Relaxed structures from a DFT study of an O dangling bond (backed by one Si) near the interface of SiO2 on Si(001)

They can include metastable forms and reference structures, such as a clean host or a free molecule. Learned potentials proposed many of the starting structures, and made any amorphous part.

A reaction's end (H8O86Si166), relaxed in r2SCAN:
260
Lattice="12.1738 0 0 0 12.1738 0 -0.3008 0.1299 29.8115" pbc="T T T"
O 0.977 8.329 -0.002
O 5.983 6.074 0.102
Si 9.367 11.252 0.108
O 3.816 1.392 0.214
Si 2.472 8.952 0.398
Si 2.267 0.927 0.549
O 10.426 10.091 0.473
Si 4.494 5.558 0.639
Si 11.738 7.678 0.629
Si 7.123 10.568 0.628
Si 5.296 1.926 0.697
Si 11.915 3.91 0.732
Si 7.47 6.62 0.673
Si 9.566 3.285 0.891
O 9.888 0.306 1.011
Si 2.332 10.983 1.681
Si 3.528 7.345 1.823
Si 6.122 0.083 1.922
Si 7.212 8.592 1.932
Si 10.916 9.433 1.918
Si 1.122 2.439 1.954
Si 8.422 4.967 2.035
Si 12.111 5.87 1.982
Si 4.829 3.74 2.07
Si 9.669 1.397 2.217
Si 4.182 11.563 3.146
Si 5.334 8.013 3.241
Si 0.522 10.418 3.162
Si 2.927 3.145 3.317
Si 1.773 6.644 3.258
Si 9.049 9.096 3.329
Si 7.812 0.691 3.432
Si 6.65 4.287 3.41
Si 10.256 5.557 3.385
Si 11.587 1.785 3.45
Si 1.131 8.551 4.542
Si 3.552 1.222 4.562
Si 5.999 6.182 4.642
Si 4.759 9.807 4.629
Si 10.882 3.682 4.694
Si 2.372 4.922 4.724
Si 8.448 10.963 4.668
Si -0.042 12.111 4.721
Si 7.211 2.484 4.788
Si 9.659 7.346 4.759
Si 1.786 0.611 6.017
Si 5.338 1.836 6.021
Si 0.527 4.309 6.047
Si 4.208 5.532 6.041
Si 11.528 7.973 6.019
Si 2.935 9.158 5.972
Si 6.601 10.371 6.012
Si 10.267 11.559 6.046
Si 9.07 3.075 6.079
Si 7.807 6.739 6.059
Si 9.674 1.231 7.398
Si 1.148 2.456 7.368
Si 4.781 3.678 7.383
Si 8.433 4.905 7.414
Si -0.069 6.138 7.392
Si 3.571 7.357 7.38
Si 7.209 8.562 7.41
Si 10.883 9.758 7.418
Si 2.362 10.967 7.381
Si 5.99 12.196 7.38
Si 7.827 0.64 8.734
Si 11.499 1.858 8.743
Si 2.961 3.08 8.74
Si 10.274 5.524 8.75
Si 1.757 6.728 8.749
Si 4.176 11.574 8.748
Si 6.604 4.274 8.76
Si 5.392 7.941 8.769
Si 9.046 9.147 8.773
Si 0.534 10.395 8.758
Si -0.072 0.054 10.118
Si 3.564 1.246 10.093
Si 7.236 2.459 10.116
Si 10.901 3.693 10.106
Si 2.376 4.9 10.113
Si 5.989 6.095 10.134
Si 9.64 7.307 10.137
Si 1.125 8.551 10.095
Si 4.787 9.768 10.12
Si 8.437 10.999 10.102
Si 5.393 1.845 11.448
Si 2.95 9.139 11.447
Si 1.748 0.661 11.484
Si 9.066 3.103 11.467
Si 0.57 4.277 11.473
Si 4.172 5.496 11.523
Si 7.817 6.68 11.51
Si 11.48 7.928 11.46
Si 6.613 10.398 11.465
Si 10.261 11.627 11.458
Si 9.682 1.298 12.826
Si -0.032 6.102 12.812
Si 7.19 8.551 12.791
Si 10.834 9.769 12.773
Si 2.334 10.962 12.774
Si 5.997 12.225 12.834
Si 1.187 2.483 12.894
Si 4.808 3.636 12.852
Si 8.45 4.864 12.918
Si 3.533 7.348 12.858
Si 8.992 9.198 14.125
Si 0.501 10.326 14.097
Si 4.142 11.553 14.14
Si 7.831 0.748 14.167
Si 11.498 1.902 14.217
Si 10.359 5.511 14.189
Si 5.376 7.981 14.169
Si 3.05 3.01 14.29
Si 6.583 4.221 14.277
Si 1.736 6.696 14.254
Si 9.725 7.401 15.44
Si 8.369 11.066 15.444
Si -0.098 12.155 15.428
Si 5.981 6.16 15.483
Si 3.591 1.102 15.638
Si 10.926 3.712 15.643
Si 2.504 4.889 15.605
Si 1.052 8.546 15.566
Si 4.775 9.782 15.56
Si 7.155 2.394 15.756
Si 7.944 6.589 16.648
Si 10.28 11.439 16.73
Si 1.776 0.103 16.821
Si 2.831 9.351 16.831
Si 6.44 10.931 16.788
Si 8.895 3.557 16.899
Si 0.684 4.323 16.936
Si 11.253 8.463 16.896
Si 5.54 1.054 17.009
Si 4.31 5.574 17.007
O 8.298 5.068 17.143
O 10.735 9.959 17.266
O 2.322 10.82 17.337
O 0.399 5.78 17.608
H 4.798 4.35 17.712
H 10.035 0.152 17.899
O 7.839 7.63 17.899
O 1.268 0.764 18.221
O 1.037 3.351 18.203
O 3.062 8.421 18.176
O 6.884 10.165 18.186
O 9.242 3.109 18.439
O 11.355 7.849 18.409
Si 4.142 7.289 18.651
Si 7.023 8.674 18.814
Si 11.717 6.348 18.854
O 10.376 5.477 19.014
O 5.53 8.077 18.965
Si 1.584 2.097 19.061
Si 4.611 1.361 19.212
O 3.196 2.198 19.252
Si 9.67 4.154 19.613
O 4.333 12.032 19.81
O 3.724 6.652 20.095
O 5.62 2.147 20.211
O 0.44 6.339 20.18
O 7.843 8.8 20.197
O 8.394 4.639 20.448
O 0.788 1.984 20.468
O 10.762 3.421 20.515
H 2.147 11.004 20.594
O 6.051 5.699 20.815
O 10.591 0.87 21.138
O 8 1.467 21.074
O 8.72 11.139 21.105
Si 3.482 11.393 21.055
Si 11.535 2.197 21.198
H 2.122 8.426 21.213
Si 4.672 6.341 21.383
Si 6.557 2.031 21.525
Si 7.261 4.925 21.541
Si 8.131 9.689 21.517
Si 9.108 0.432 21.64
Si 0.559 6.88 21.691
O 4.215 10.084 21.658
O 1.859 7.816 21.904
O 11.362 7.658 22.046
O 6.742 3.512 22.148
O 3.357 0.336 22.221
O 5.057 7.688 22.182
O 3.973 5.236 22.331
O 6.731 9.809 22.303
O 9.217 9.025 22.491
O 5.868 1.068 22.645
Si 5.244 9.241 22.572
O 11.766 2.638 22.738
O 0.729 5.606 22.664
O 7.777 5.85 22.77
Si 4.344 1.133 23.22
O 3.9 2.679 23.169
O 9.968 4.573 23.202
Si 10.412 8.236 23.209
O 9.017 0.506 23.257
Si 3.861 4.225 23.587
H 2.042 9.356 23.613
Si 10.98 3.499 23.863
Si 8.958 5.656 23.858
H 2.015 10.049 23.875
O 9.76 7.037 24.091
Si 1.054 5.266 24.203
O 11.286 9.161 24.216
O 5 9.425 24.172
O 2.439 4.469 24.307
O 11.284 0.25 24.47
Si 9.822 0.925 24.585
O 4.249 0.46 24.698
O 10.05 2.516 24.741
O 5.03 4.51 24.681
O -0.114 4.29 24.773
O 1.125 6.643 25.031
O 1.687 12.061 24.961
O 4.807 7.054 25.128
O 8.391 5.124 25.266
Si 5.439 8.508 25.438
O 7.067 8.489 25.598
Si 0.21 12.183 25.614
Si 3.08 0.122 25.768
Si 11.182 9.389 25.826
O 9.038 0.432 25.885
Si 4.939 5.621 25.856
O 9.589 9.441 26.092
O -0.233 10.76 26.291
Si 1.111 7.369 26.476
O 2.266 8.501 26.503
O 0.3 1.335 26.583
O 11.863 8.143 26.626
Si 8.074 9.262 26.615
Si 7.747 5.073 26.74
O 6.275 5.738 26.748
O 3.277 11.002 26.712
O 2.909 1.402 26.753
O 3.664 5.266 26.765
O 7.444 10.742 26.823
O 4.818 8.991 26.859
O 7.46 3.547 27.175
Si 3.319 9.477 27.242
Si 8.264 12.089 27.183
Si 1.551 1.937 27.471
O 1.746 3.556 27.624
O 1.368 6.206 27.596
O 7.26 1.031 27.759
Si 2.471 5.014 27.816
O 8.729 5.868 27.761
O 8.177 8.465 28.015
Si 7.282 2.515 28.399
O 9.321 11.731 28.354
Si 8.744 7.148 28.789
O 3.025 9.386 28.835
O 1.265 1.216 28.896
H -0.159 4.277 29.134
O 5.89 2.618 29.238
H 6.034 10.48 29.197
O 8.559 2.794 29.345
O 3.161 5.164 29.276
O 10.275 7.419 29.317

A reaction's end (H8O86Si166), relaxed in r2SCAN:
260
Lattice="12.1738 0 0 0 12.1738 0 -0.3008 0.1299 29.8115" pbc="T T T"
O 0.971 8.326 -0.002
O 5.978 6.068 0.101
Si 9.365 11.249 0.107
O 3.816 1.388 0.21
Si 2.467 8.948 0.399
Si 2.266 0.922 0.538
O 10.425 10.089 0.475
Si 4.489 5.549 0.637
Si 11.732 7.676 0.63
Si 7.12 10.565 0.627
Si 5.294 1.92 0.699
Si 11.913 3.909 0.728
Si 7.465 6.616 0.673
Si 9.565 3.283 0.889
O 9.883 0.306 1.007
Si 2.329 10.98 1.678
Si 3.524 7.339 1.821
Si 6.12 0.079 1.924
Si 1.121 2.434 1.946
Si 7.209 8.589 1.931
Si 10.913 9.432 1.92
Si 8.419 4.964 2.034
Si 12.107 5.868 1.981
Si 4.827 3.735 2.071
Si 9.667 1.394 2.215
Si 4.179 11.561 3.146
Si 5.33 8.01 3.24
Si 0.52 10.418 3.162
Si 2.923 3.141 3.314
Si 1.77 6.642 3.258
Si 9.046 9.095 3.329
Si 7.811 0.69 3.433
Si 11.587 1.784 3.447
Si 6.649 4.285 3.411
Si 10.253 5.556 3.385
Si 1.13 8.551 4.542
Si 3.55 1.221 4.562
Si 5.998 6.181 4.642
Si 4.757 9.805 4.629
Si 10.882 3.68 4.693
Si 2.37 4.919 4.722
Si 8.447 10.963 4.669
Si -0.043 12.111 4.721
Si 7.21 2.483 4.788
Si 9.657 7.345 4.759
Si 1.784 0.612 6.018
Si 5.336 1.837 6.021
Si 0.525 4.309 6.047
Si 4.206 5.532 6.04
Si 11.527 7.974 6.02
Si 2.934 9.159 5.973
Si 6.599 10.372 6.012
Si 10.266 11.56 6.047
Si 9.069 3.076 6.079
Si 7.805 6.739 6.06
Si 9.674 1.232 7.399
Si 1.147 2.458 7.369
Si 4.781 3.68 7.383
Si 8.433 4.907 7.414
Si -0.069 6.139 7.392
Si 3.571 7.358 7.38
Si 7.209 8.563 7.411
Si 10.883 9.76 7.419
Si 2.362 10.969 7.382
Si 5.99 12.198 7.38
Si 7.826 0.643 8.736
Si 11.498 1.862 8.745
Si 2.96 3.083 8.742
Si 1.757 6.731 8.75
Si 4.176 11.577 8.75
Si 6.604 4.277 8.76
Si 10.274 5.527 8.75
Si 5.392 7.944 8.77
Si 9.046 9.15 8.774
Si 0.534 10.399 8.759
Si -0.071 0.058 10.12
Si 3.565 1.251 10.094
Si 7.236 2.464 10.117
Si 10.901 3.698 10.108
Si 2.377 4.904 10.115
Si 5.99 6.098 10.135
Si 9.64 7.311 10.137
Si 1.127 8.554 10.096
Si 4.789 9.771 10.121
Si 8.438 11.004 10.104
Si 2.951 9.143 11.448
Si 1.749 0.667 11.485
Si 5.394 1.851 11.451
Si 9.066 3.109 11.469
Si 0.57 4.284 11.475
Si 4.173 5.5 11.525
Si 7.818 6.685 11.512
Si 11.481 7.933 11.46
Si 6.613 10.404 11.468
Si 10.261 11.634 11.46
Si 5.999 0.058 12.837
Si 9.684 1.306 12.828
Si -0.031 6.109 12.814
Si 7.191 8.556 12.793
Si 10.834 9.774 12.772
Si 2.337 10.968 12.774
Si 1.19 2.491 12.895
Si 4.811 3.643 12.857
Si 8.451 4.871 12.922
Si 3.536 7.354 12.86
Si 8.993 9.206 14.127
Si 0.502 10.333 14.093
Si 4.143 11.559 14.142
Si 7.833 0.758 14.171
Si 11.501 1.914 14.219
Si 10.36 5.522 14.194
Si 5.378 7.986 14.173
Si 3.05 3.019 14.294
Si 6.587 4.23 14.284
Si 1.738 6.703 14.256
Si 9.725 7.412 15.447
Si 8.37 11.073 15.445
Si -0.096 12.163 15.423
Si 5.983 6.168 15.493
Si 3.592 1.11 15.639
Si 10.933 3.726 15.647
Si 2.506 4.899 15.61
Si 1.055 8.555 15.563
Si 4.777 9.789 15.563
Si 7.164 2.405 15.763
Si 7.945 6.601 16.66
Si 10.283 11.451 16.726
Si 1.775 0.11 16.818
Si 2.832 9.359 16.831
Si 6.444 10.936 16.791
Si 8.907 3.571 16.907
Si 0.69 4.336 16.947
Si 11.258 8.476 16.896
Si 5.546 1.062 17.004
Si 4.31 5.585 17.017
O 8.309 5.082 17.154
O 10.74 9.973 17.265
O 2.324 10.829 17.337
O 0.413 5.789 17.631
H 4.796 4.358 17.72
H 10.039 0.166 17.894
O 7.836 7.638 17.914
O 1.254 0.766 18.216
O 1.045 3.355 18.207
O 3.059 8.43 18.177
O 6.885 10.172 18.191
O 9.27 3.133 18.446
O 11.368 7.87 18.409
Si 4.134 7.3 18.664
Si 7.017 8.683 18.825
Si 11.739 6.377 18.873
O 10.396 5.509 19.047
O 5.524 8.09 18.975
Si 1.582 2.095 19.06
Si 4.621 1.364 19.204
O 3.194 2.18 19.25
Si 9.687 4.179 19.624
O 4.375 12.029 19.807
O 3.717 6.662 20.107
O 5.618 2.168 20.2
O 0.476 6.404 20.19
O 7.831 8.81 20.213
O 8.399 4.649 20.45
O 0.787 1.983 20.467
O 10.777 3.446 20.529
H 2.173 11.014 20.536
O 6.053 5.707 20.816
Si 3.492 11.402 21.035
O 10.577 0.89 21.122
O 7.988 1.461 21.061
O 8.727 11.139 21.123
Si 11.535 2.206 21.199
Si 4.675 6.35 21.386
H 2.003 8.62 21.394
H 11.911 10.627 21.404
Si 6.551 2.036 21.515
Si 7.262 4.929 21.541
Si 8.119 9.697 21.535
Si 9.104 0.442 21.638
Si 0.556 6.921 21.714
O 4.186 10.092 21.683
O 11.318 7.635 22.048
O 1.814 7.897 21.995
O 6.744 3.513 22.144
H -0.033 10.551 22.107
O 3.342 0.355 22.188
O 5.064 7.698 22.183
O 3.981 5.244 22.338
O 6.712 9.834 22.31
O 9.188 9.023 22.524
O 5.856 1.07 22.628
Si 5.231 9.25 22.581
O 11.768 2.63 22.743
O 0.75 5.627 22.658
O 7.775 5.846 22.776
Si 4.331 1.134 23.2
O 3.893 2.682 23.165
O 9.964 4.561 23.211
Si 10.391 8.226 23.221
O 9.017 0.534 23.254
Si 3.865 4.227 23.588
Si 10.986 3.495 23.868
Si 8.954 5.645 23.866
O 9.747 7.027 24.11
Si 1.062 5.275 24.198
O 11.288 9.139 24.224
O 4.976 9.42 24.181
O 2.445 4.475 24.308
O 11.28 0.224 24.462
Si 9.829 0.922 24.587
O 4.234 0.44 24.667
O 5.035 4.498 24.683
O 10.075 2.508 24.762
O -0.105 4.296 24.764
O 1.124 6.645 25.035
O 1.683 11.988 24.95
O 4.802 7.041 25.122
O 8.386 5.106 25.27
Si 5.428 8.496 25.439
O 7.056 8.484 25.593
Si 0.209 12.151 25.605
Si 3.075 12.267 25.746
Si 11.173 9.369 25.834
O 9.037 0.423 25.881
Si 4.94 5.612 25.857
O 9.579 9.422 26.088
O -0.249 10.742 26.3
Si 1.108 7.364 26.48
O 2.252 8.51 26.494
O 0.307 1.311 26.562
O 11.855 8.126 26.638
Si 8.064 9.253 26.612
O 2.903 1.386 26.717
Si 7.743 5.065 26.744
O 6.275 5.737 26.75
O 3.299 10.995 26.712
O 3.668 5.254 26.767
O 7.441 10.736 26.82
O 4.811 8.966 26.866
O 7.451 3.541 27.179
Si 3.316 9.47 27.243
Si 8.264 12.082 27.18
Si 1.554 1.921 27.45
O 1.749 3.542 27.61
O 1.376 6.2 27.596
O 7.261 1.024 27.758
Si 2.472 5.001 27.812
O 8.727 5.86 27.763
O 8.165 8.456 28.013
Si 7.281 2.507 28.401
O 9.32 11.722 28.351
Si 8.737 7.143 28.789
O 3.017 9.379 28.834
O 1.273 1.204 28.878
H -0.16 4.279 29.131
O 5.89 2.609 29.241
H 6.03 10.479 29.197
O 8.559 2.79 29.344
O 3.158 5.147 29.276
O 10.268 7.418 29.319

A reaction's end (H8O86Si166), relaxed in r2SCAN:
260
Lattice="12.1738 0 0 0 12.1738 0 -0.3008 0.1299 29.8115" pbc="T T T"
O 0.971 8.327 -0.002
O 5.978 6.07 0.1
Si 9.364 11.249 0.11
O 3.816 1.389 0.209
Si 2.467 8.949 0.4
Si 2.266 0.924 0.537
O 10.424 10.089 0.477
Si 4.489 5.552 0.636
Si 11.733 7.677 0.629
Si 7.12 10.566 0.628
Si 5.294 1.922 0.697
Si 11.913 3.909 0.729
Si 7.465 6.618 0.671
Si 9.565 3.284 0.889
O 9.884 0.305 1.009
Si 2.329 10.982 1.678
Si 3.524 7.34 1.822
Si 6.119 0.08 1.923
Si 1.121 2.435 1.947
Si 7.209 8.589 1.931
Si 10.913 9.431 1.921
Si 8.419 4.966 2.033
Si 12.107 5.869 1.981
Si 4.827 3.737 2.069
Si 9.667 1.396 2.216
Si 4.178 11.561 3.145
Si 5.33 8.01 3.24
Si 0.52 10.418 3.162
Si 2.924 3.142 3.314
Si 1.77 6.642 3.258
Si 9.045 9.094 3.33
Si 7.81 0.69 3.432
Si 11.586 1.784 3.447
Si 6.648 4.286 3.409
Si 10.253 5.556 3.385
Si 1.129 8.551 4.542
Si 3.55 1.222 4.561
Si 5.997 6.181 4.642
Si 4.756 9.806 4.628
Si 10.881 3.68 4.692
Si 2.369 4.919 4.722
Si 8.446 10.963 4.669
Si -0.044 12.111 4.721
Si 7.209 2.483 4.788
Si 9.656 7.345 4.759
Si 1.784 0.611 6.017
Si 5.335 1.837 6.021
Si 0.525 4.309 6.047
Si 4.205 5.531 6.039
Si 11.526 7.973 6.019
Si 2.934 9.159 5.973
Si 6.598 10.371 6.011
Si 10.265 11.559 6.046
Si 9.069 3.075 6.079
Si 7.804 6.739 6.06
Si 9.672 1.231 7.398
Si 1.146 2.457 7.368
Si 4.78 3.679 7.382
Si 8.432 4.906 7.414
Si -0.07 6.138 7.392
Si 3.57 7.357 7.379
Si 7.208 8.563 7.41
Si 10.882 9.759 7.419
Si 2.36 10.968 7.381
Si 5.988 12.197 7.379
Si 7.825 0.642 8.735
Si 11.497 1.86 8.744
Si 2.959 3.082 8.741
Si 10.273 5.526 8.75
Si 1.756 6.729 8.75
Si 4.174 11.576 8.749
Si 6.603 4.275 8.76
Si 5.391 7.942 8.77
Si 9.045 9.149 8.774
Si 0.533 10.397 8.759
Si -0.073 0.057 10.119
Si 3.563 1.249 10.094
Si 7.234 2.461 10.116
Si 10.9 3.696 10.107
Si 2.375 4.902 10.114
Si 5.989 6.096 10.135
Si 9.639 7.309 10.137
Si 1.125 8.552 10.095
Si 4.787 9.77 10.12
Si 8.436 11.002 10.104
Si 5.392 1.849 11.45
Si 2.949 9.141 11.447
Si 1.747 0.664 11.485
Si 9.065 3.106 11.468
Si 0.569 4.281 11.474
Si 4.172 5.498 11.524
Si 7.817 6.683 11.511
Si 11.48 7.931 11.46
Si 6.611 10.402 11.466
Si 10.26 11.632 11.46
Si 5.997 0.055 12.836
Si 9.682 1.303 12.829
Si -0.033 6.106 12.812
Si 7.189 8.554 12.792
Si 10.832 9.772 12.772
Si 2.334 10.966 12.774
Si 1.187 2.487 12.895
Si 4.808 3.64 12.855
Si 8.449 4.867 12.92
Si 3.534 7.351 12.859
Si 8.99 9.204 14.125
Si 0.5 10.33 14.095
Si 4.141 11.556 14.141
Si 7.831 0.755 14.17
Si 11.499 1.91 14.22
Si 10.358 5.515 14.19
Si 5.376 7.983 14.172
Si 3.049 3.015 14.293
Si 6.584 4.227 14.283
Si 1.737 6.699 14.255
Si 9.719 7.406 15.439
Si 8.368 11.071 15.445
Si -0.099 12.159 15.426
Si 5.981 6.165 15.492
Si 3.59 1.106 15.638
Si 10.931 3.722 15.648
Si 2.505 4.894 15.609
Si 1.053 8.55 15.562
Si 4.774 9.785 15.562
Si 7.16 2.402 15.762
Si 7.943 6.598 16.658
Si 10.28 11.444 16.729
Si 1.774 0.107 16.82
Si 2.829 9.355 16.831
Si 6.44 10.933 16.79
Si 8.902 3.567 16.905
Si 0.689 4.331 16.947
Si 11.252 8.465 16.887
Si 5.542 1.058 17.006
Si 4.308 5.581 17.015
O 8.308 5.079 17.154
O 10.733 9.96 17.257
O 2.322 10.824 17.337
O 0.417 5.786 17.628
H 4.795 4.355 17.719
H 10.038 0.152 17.903
O 7.836 7.636 17.912
O 1.26 0.765 18.219
O 1.043 3.353 18.209
O 3.057 8.426 18.176
O 6.882 10.17 18.19
O 9.26 3.124 18.443
O 11.353 7.856 18.401
Si 4.133 7.297 18.661
Si 7.017 8.681 18.823
Si 11.738 6.368 18.87
O 10.404 5.489 19.045
O 5.523 8.085 18.972
Si 1.584 2.094 19.063
Si 4.617 1.358 19.209
O 3.196 2.184 19.255
Si 9.682 4.165 19.623
O 4.354 12.025 19.809
H 11.614 9.96 20.014
O 3.715 6.661 20.105
O 5.625 2.151 20.202
O 0.474 6.407 20.187
O 7.831 8.81 20.21
O 8.398 4.649 20.446
H 11.783 10.545 20.441
O 0.788 1.979 20.47
O 10.762 3.421 20.53
H 2.151 11.023 20.57
O 6.053 5.711 20.812
Si 3.482 11.402 21.047
O 10.592 0.869 21.148
O 8.004 1.476 21.073
O 8.709 11.146 21.123
Si 11.537 2.196 21.206
H 2.028 8.598 21.348
Si 4.673 6.349 21.384
Si 6.558 2.037 21.519
Si 7.262 4.932 21.537
Si 8.113 9.698 21.533
Si 9.105 0.44 21.648
Si 0.557 6.93 21.709
O 4.179 10.086 21.68
O 11.32 7.646 22.043
O 1.814 7.909 21.981
O 6.739 3.518 22.14
O 3.353 0.355 22.202
O 5.058 7.695 22.185
O 3.981 5.24 22.333
O 6.706 9.828 22.307
O 9.188 9.031 22.519
O 5.868 1.072 22.636
Si 5.225 9.247 22.581
O 11.775 2.638 22.744
O 0.749 5.638 22.657
O 7.776 5.85 22.771
Si 4.343 1.136 23.21
O 3.901 2.682 23.17
O 9.966 4.566 23.207
Si 10.392 8.234 23.216
O 9.014 0.526 23.264
Si 3.866 4.228 23.587
Si 10.988 3.502 23.866
Si 8.955 5.651 23.862
O 9.748 7.034 24.104
Si 1.063 5.281 24.195
O 11.288 9.15 24.215
O 4.973 9.423 24.181
O 2.443 4.475 24.302
O 11.288 0.234 24.458
Si 9.834 0.925 24.59
O 4.246 0.445 24.678
O 5.035 4.505 24.682
O 10.074 2.514 24.756
O -0.107 4.306 24.763
O 1.133 6.65 25.033
O 1.692 11.996 24.952
O 4.803 7.046 25.124
O 8.386 5.113 25.267
Si 5.429 8.502 25.439
O 7.056 8.49 25.591
Si 0.215 12.158 25.601
Si 11.175 9.377 25.826
Si 3.082 12.274 25.753
O 9.051 0.429 25.889
Si 4.941 5.616 25.857
O 9.581 9.427 26.084
O -0.246 10.749 26.294
Si 1.112 7.37 26.477
O 2.255 8.517 26.495
O 0.31 1.317 26.56
O 11.857 8.132 26.629
Si 8.067 9.258 26.609
O 2.907 1.393 26.722
Si 7.744 5.069 26.741
O 6.275 5.74 26.749
O 3.301 11.001 26.72
O 3.668 5.259 26.766
O 7.445 10.742 26.816
O 4.814 8.972 26.867
O 7.454 3.545 27.177
Si 3.319 9.475 27.246
Si 8.268 12.085 27.181
Si 1.555 1.927 27.451
O 1.748 3.548 27.61
O 1.376 6.207 27.595
O 7.263 1.028 27.756
Si 2.471 5.007 27.812
O 8.729 5.864 27.761
O 8.169 8.461 28.009
Si 7.282 2.511 28.399
O 9.32 11.723 28.355
Si 8.738 7.147 28.786
O 3.02 9.379 28.837
O 1.272 1.21 28.879
H -0.16 4.279 29.131
O 5.891 2.611 29.239
H 6.032 10.479 29.197
O 8.56 2.792 29.343
O 3.158 5.152 29.275
O 10.268 7.42 29.318
